Relaxed structures from a DFT study of B on Si's site next to Te on Si's site in Si (Fd-3m)

They can include metastable forms, forms that only their symmetry keeps from distorting, and reference structures, such as a clean host or a free molecule. Many lattices were held, and may come from another functional. Learned potentials proposed many of the starting structures, and made any amorphous part.

A supercell with the defect (1 B, 214 Si and 1 Te atoms, charge +1), relaxed in r2SCAN:
216
Lattice="16.3327 0 0 0 0 16.3327 0 -16.3327 0" pbc="T T T"
Si 0.829 -4.66 0.576
Si 3.298 -2.193 0.578
Si 6.099 -15.68 0.679
Si 11.564 -15.656 0.683
Si 0.712 -15.632 0.721
Si 3.408 -12.928 0.686
Si 8.84 -12.938 0.68
Si 14.294 -12.926 0.682
Si 0.684 -10.203 0.682
Si 6.126 -10.208 0.683
Si 11.576 -10.202 0.68
Si 3.41 -7.486 0.688
Si 8.846 -7.489 0.684
Si 14.317 -7.462 0.68
Si 6.124 -4.772 0.688
Si 11.565 -4.771 0.687
Si 14.269 -2.077 0.723
Si 8.841 -2.046 0.683
Si 4.763 -14.299 2.04
Si 10.205 -14.291 2.043
Si 2.043 -11.566 2.042
Si 7.486 -11.571 2.041
Si 12.931 -11.566 2.043
Si 4.768 -8.849 2.045
Si 10.211 -8.847 2.042
Si 15.657 -8.841 2.041
Si 2.049 -6.1 2.017
Si 7.489 -6.128 2.045
Si 12.938 -6.125 2.041
Si 4.74 -3.41 2.017
Si 10.205 -3.404 2.043
Si 15.716 -3.422 2.009
Si 2.06 -0.744 2.008
Si 7.48 -0.685 2.041
Si 15.647 -14.28 2.056
Si 12.919 -0.675 2.057
Si 3.401 -15.68 3.377
Si 8.842 -15.655 3.401
Si 14.291 -15.653 3.411
Si 0.686 -12.925 3.409
Si 6.123 -12.934 3.401
Si 11.568 -12.93 3.402
Si 3.405 -10.208 3.404
Si 8.848 -10.21 3.403
Si 14.294 -10.204 3.401
Si 0.686 -7.467 3.384
Si 6.127 -7.489 3.406
Si 11.572 -7.485 3.402
Si 3.41 -4.771 3.403
Si 8.846 -4.767 3.405
Si 14.317 -4.763 3.379
Si 0.681 -2.043 3.403
Si 6.106 -2.047 3.384
Si 11.563 -2.048 3.41
Si 2.046 -14.306 4.748
Si 12.946 -3.406 4.749
Si 7.486 -14.291 4.762
Si 12.928 -14.288 4.765
Si 4.765 -11.571 4.763
Si 10.209 -11.569 4.764
Si 15.654 -11.564 4.764
Si 2.044 -8.835 4.751
Si 7.488 -8.849 4.765
Si 12.931 -8.847 4.763
Si 4.768 -6.128 4.766
Si 10.21 -6.125 4.764
Si 15.657 -6.125 4.758
Si 2.046 -3.407 4.758
Si 7.474 -3.404 4.752
Si 4.764 -0.684 4.757
Si 10.204 -0.681 4.764
Si 15.655 -0.683 4.764
Si 0.682 -15.652 6.121
Si 6.123 -15.655 6.12
Si 11.566 -15.652 6.124
Si 3.402 -12.937 6.117
Si 8.846 -12.93 6.124
Si 14.291 -12.927 6.123
Si 0.684 -10.2 6.117
Si 6.125 -10.209 6.126
Si 11.569 -10.208 6.124
Si 3.405 -7.487 6.125
Si 8.848 -7.486 6.126
Si 14.294 -7.485 6.121
Si 0.684 -4.766 6.12
Si 6.126 -4.767 6.125
Si 11.576 -4.764 6.118
Si 3.405 -2.046 6.12
Si 8.839 -2.046 6.117
Si 14.291 -2.043 6.121
Si 4.767 -14.29 7.481
Si 10.208 -14.29 7.484
Si 15.655 -14.289 7.48
Si 2.047 -11.563 7.479
Si 7.487 -11.568 7.485
Si 12.93 -11.568 7.484
Si 4.765 -8.846 7.487
Si 10.208 -8.847 7.485
Si 15.654 -8.847 7.481
Si 2.043 -6.125 7.483
Si 7.486 -6.125 7.488
Si 12.931 -6.126 7.482
Si 4.765 -3.403 7.483
Si 10.203 -3.406 7.481
Si 15.653 -3.406 7.478
Si 2.047 -0.68 7.477
Si 7.487 -0.68 7.48
Si 12.929 -0.683 7.48
Si 3.405 -15.654 8.841
Si 8.846 -15.652 8.844
Si 14.286 -15.647 8.839
Si 0.679 -12.924 8.84
Si 6.124 -12.929 8.845
Si 11.567 -12.928 8.845
Si 8.846 -10.207 8.847
Si 14.291 -10.207 8.844
Si 0.686 -7.492 8.842
Si 11.568 -7.485 8.846
Si 3.408 -4.769 8.845
Si 14.294 -4.765 8.842
Si 0.684 -2.044 8.833
Si 6.132 -2.047 8.841
Si 11.563 -2.04 8.841
Si 3.402 -10.2 8.854
Si 6.123 -7.484 8.85
Si 8.84 -4.764 8.854
Si 2.054 -14.281 10.197
Si 7.489 -14.288 10.204
Si 12.928 -14.289 10.206
Si 4.767 -11.564 10.207
Si 10.208 -11.568 10.207
Si 15.655 -11.563 10.205
Si 2.046 -8.831 10.223
Si 7.486 -8.846 10.208
Si 12.928 -8.848 10.205
Si 4.763 -6.124 10.216
Si 10.205 -6.126 10.208
Si 15.647 -6.14 10.197
Si 2.041 -3.401 10.196
Si 7.472 -3.406 10.223
Si 12.922 -3.413 10.199
Si 4.78 -0.674 10.195
Si 10.203 -0.683 10.206
Si 15.655 -0.682 10.187
Si 0.655 -15.63 11.547
Si 0.712 -4.804 11.549
Si 3.445 -2.073 11.548
Si 14.27 -2.015 11.548
Si 6.134 -15.652 11.569
Si 11.56 -15.647 11.564
Si 3.405 -12.924 11.571
Si 8.846 -12.927 11.569
Si 14.286 -12.922 11.563
Si 0.682 -10.204 11.569
Si 6.123 -10.203 11.572
Si 11.566 -10.207 11.569
Si 3.401 -7.461 11.596
Si 8.842 -7.484 11.572
Si 14.291 -7.494 11.57
Si 6.099 -4.763 11.596
Si 11.564 -4.766 11.572
Si 8.843 -2.043 11.57
Si 15.539 -3.533 12.821
Si 2.172 -0.566 12.816
Si 4.78 -14.279 12.923
Si 10.203 -14.289 12.932
Si 15.655 -14.27 12.931
Si 2.047 -11.561 12.929
Si 7.487 -11.564 12.93
Si 12.929 -11.564 12.932
Si 4.764 -8.84 12.934
Si 10.204 -8.847 12.93
Si 15.655 -8.848 12.932
Si 7.48 -6.124 12.934
Si 12.919 -6.14 12.924
Si 10.2 -3.407 12.93
Si 7.487 -0.683 12.933
Si 12.91 -0.682 12.932
Si 2.06 -6.091 12.993
Si 4.73 -3.423 12.993
Si 8.843 -15.653 14.293
Si 3.445 -15.631 14.323
Si 14.27 -15.632 14.265
Si 0.684 -12.916 14.293
Si 6.132 -12.925 14.297
Si 11.563 -12.925 14.29
Si 3.405 -10.203 14.295
Si 8.839 -10.201 14.295
Si 14.291 -10.204 14.293
Si 0.681 -7.487 14.292
Si 6.106 -7.467 14.297
Si 11.563 -7.493 14.298
Si 8.841 -4.766 14.296
Si 14.269 -4.806 14.326
Si 6.124 -2.043 14.292
Si 11.555 -2.045 14.294
Si 3.298 -4.662 14.442
Te 0.794 -2.151 14.401
Si 2.041 -14.28 15.65
Si 7.472 -14.307 15.656
Si 12.921 -14.283 15.662
Si 4.765 -11.566 15.653
Si 10.203 -11.564 15.656
Si 15.653 -11.561 15.656
Si 2.046 -8.842 15.656
Si 7.474 -8.835 15.653
Si 12.946 -8.833 15.656
Si 4.74 -6.1 15.659
Si 10.205 -6.126 15.653
Si 15.716 -6.092 15.672
Si 7.481 -3.407 15.656
Si 12.917 -3.403 15.652
Si 4.73 -0.744 15.672
Si 10.2 -0.681 15.656
B 2.175 -3.536 15.785
Si 15.539 -0.572 15.782
